Relaxed structures: P213 ZrOS(110) on Pnma LaInO3(001)

1 cell of ZrOS(110) on 1 of LaInO3(001), with [001] along [100]; the film is strained by +4.1% and +1.9% in the plane and −2.7% along its normal. The learned potential PET-MAD placed the film on the substrate, for up to three pairs of terminations. DFT then relaxed up to 6 Å on each side of the interface, with the rest of the substrate held and the rest of the film rigid, and the same atoms of each slab alone.

The interface (14 In, 14 La, 62 O, 20 S and 20 Zr atoms), relaxed in r2SCAN+rVV10:
130
Lattice="5.9405 0 0 0 8.2268 0 0 0 53.76" pbc="T T F"
O 2 0.188 7.407
O 1.998 3.937 7.404
O 0.218 6.17 7.859
La 3.077 2.068 8.185
La 2.643 6.176 8.159
In 0.108 4.127 8.31
In 0.109 8.217 8.312
O 5.572 2.055 8.578
O 4.167 4.569 9.323
O 4.176 7.763 9.331
O 1.103 4.466 10.168
O 1.112 7.859 10.164
O 2.683 2.055 10.455
La 5.608 6.168 10.979
In 2.987 4.122 11.104
In 2.99 8.218 11.104
La 0.331 2.059 11.22
O 3.254 6.169 11.751
O 4.741 0.528 12.25
O 4.739 3.587 12.251
O 1.791 0.496 12.852
O 1.791 3.617 12.852
O 0.27 6.17 13.319
La 3.288 2.057 13.883
In 0 0 13.973
In 0 4.113 13.973
La 2.652 6.17 14.062
O 5.67 2.057 14.627
O 4.149 4.61 15.094
O 4.149 7.731 15.094
O 1.179 4.61 15.714
O 1.179 7.731 15.714
O 2.7 2.057 16.18
La 5.622 6.17 16.745
In 2.97 0 16.835
In 2.97 4.113 16.835
La 0.318 2.057 16.924
O 3.241 6.17 17.489
O 4.761 0.496 17.955
O 4.761 3.617 17.955
O 1.791 0.496 18.576
O 1.791 3.617 18.576
O 0.27 6.17 19.042
La 3.288 2.057 19.607
In 0 0 19.696
In 0 4.113 19.696
La 2.652 6.17 19.786
O 5.67 2.057 20.351
O 4.149 4.61 20.817
O 4.149 7.731 20.817
O 1.242 7.728 21.397
O 1.183 4.595 21.459
O 2.722 2.082 21.915
La 5.62 6.237 22.396
In 2.962 0.011 22.604
La 0.34 2.102 22.61
In 2.983 4.139 22.608
O 3.3 6.17 23.301
O 4.891 0.404 23.411
O 4.655 3.466 23.854
O 1.689 0.629 24.275
O 1.748 3.587 24.322
O 0.414 6.14 24.673
In 5.81 8.156 25.233
In 0.045 4.141 25.382
La 3.196 2.108 25.483
La 2.759 6.272 25.699
O 3.815 8.199 25.972
O 5.703 1.963 26.253
O 4.438 4.747 26.587
S 0.465 7.356 27.538
S 1.505 3.861 27.822
Zr 0.045 1.766 28.229
O 3.369 6.514 28.176
Zr 4.904 5.254 28.526
O 4.511 3.127 28.733
O 1.801 1.116 29.162
Zr 2.114 7.228 29.507
S 4.521 0.452 30.022
Zr 2.997 2.578 30.011
O 0.455 5.963 30.011
S 3.527 5.16 30.724
S 0.576 3.096 31.265
O 3.453 2.338 31.993
Zr 5.937 5.77 31.995
S 1.512 7.912 32.016
Zr 5.065 1.065 32.555
O 4.599 7.258 32.728
O 1.629 5.147 33.194
Zr 2.087 3.097 33.381
S 4.482 4.51 33.924
Zr 2.962 6.635 33.884
O 0.479 1.832 33.958
S 3.539 1.072 34.6
S 0.569 7.222 35.246
S 1.514 3.781 35.924
O 3.449 6.461 35.887
Zr 5.936 1.658 35.963
Zr 5.057 5.194 36.466
O 4.599 3.145 36.657
O 1.629 1.034 37.123
Zr 2.087 7.21 37.31
Zr 2.962 2.522 37.813
S 4.482 0.396 37.853
O 0.479 5.946 37.887
S 3.539 5.185 38.529
S 0.569 3.108 39.175
O 3.449 2.348 39.816
Zr 5.936 5.771 39.892
S 1.514 7.894 39.853
Zr 5.057 1.081 40.395
O 4.599 7.258 40.586
O 1.629 5.147 41.052
Zr 2.087 3.097 41.239
Zr 2.98 6.609 41.738
O 0.474 1.803 41.806
S 4.494 4.52 41.786
S 3.512 1.069 42.509
S 0.58 7.219 43.05
S 1.501 3.724 43.732
Zr 0.008 1.536 43.817
O 3.447 6.43 43.765
O 4.752 3.119 44.428
Zr 5.109 5.246 44.443
O 1.49 1.008 45.142
Zr 2.055 7.149 45.11
Zr 3.067 2.515 45.32
O 0.532 6.024 45.664
S 4.311 0.445 45.893
S 3.404 4.841 46.383

The strained slab of P213 ZrOS(110) alone (20 O, 20 S and 20 Zr atoms), relaxed in r2SCAN+rVV10:
60
Lattice="5.9405 0 0 0 8.2268 0 0 0 32" pbc="T T F"
S 0.444 7.577 6.528
S 1.377 3.74 7.014
O 3.517 6.376 7.225
Zr 0.132 1.662 7.572
O 4.495 3.182 7.757
Zr 5.057 5.262 7.772
Zr 2.167 7.166 8.433
O 1.8 1.069 8.469
Zr 3.005 2.654 9.067
O 0.493 5.976 9.123
S 4.488 0.455 9.156
S 3.567 5.187 9.842
S 0.55 3.114 10.384
O 3.447 2.369 11.086
Zr 0.022 5.795 11.14
S 1.529 7.887 11.099
Zr 5.061 1.079 11.665
O 4.611 7.26 11.838
O 1.641 5.15 12.304
Zr 2.099 3.099 12.491
S 4.494 4.512 13.034
Zr 2.974 6.638 12.994
O 0.491 1.835 13.068
S 3.55 1.074 13.71
S 0.581 7.224 14.356
S 1.526 3.783 15.034
O 3.461 6.463 14.997
Zr 0.007 1.66 15.073
Zr 5.069 5.197 15.575
O 4.611 3.147 15.767
O 1.641 1.036 16.233
Zr 2.099 7.213 16.42
Zr 2.974 2.524 16.923
S 4.494 0.399 16.963
O 0.491 5.948 16.997
S 3.55 5.188 17.639
S 0.581 3.111 18.285
O 3.461 2.35 18.926
Zr 0.007 5.773 19.002
S 1.526 7.897 18.962
Zr 5.069 1.083 19.504
O 4.611 7.26 19.696
O 1.641 5.15 20.162
Zr 2.099 3.099 20.349
Zr 2.992 6.611 20.848
O 0.485 1.806 20.915
S 4.505 4.523 20.896
S 3.523 1.072 21.619
S 0.592 7.221 22.16
S 1.512 3.726 22.842
Zr 0.02 1.538 22.927
O 3.459 6.432 22.875
O 4.764 3.121 23.538
Zr 5.121 5.248 23.553
Zr 2.067 7.151 24.22
O 1.502 1.01 24.252
Zr 3.079 2.517 24.43
O 0.544 6.027 24.774
S 4.323 0.447 25.003
S 3.416 4.844 25.492
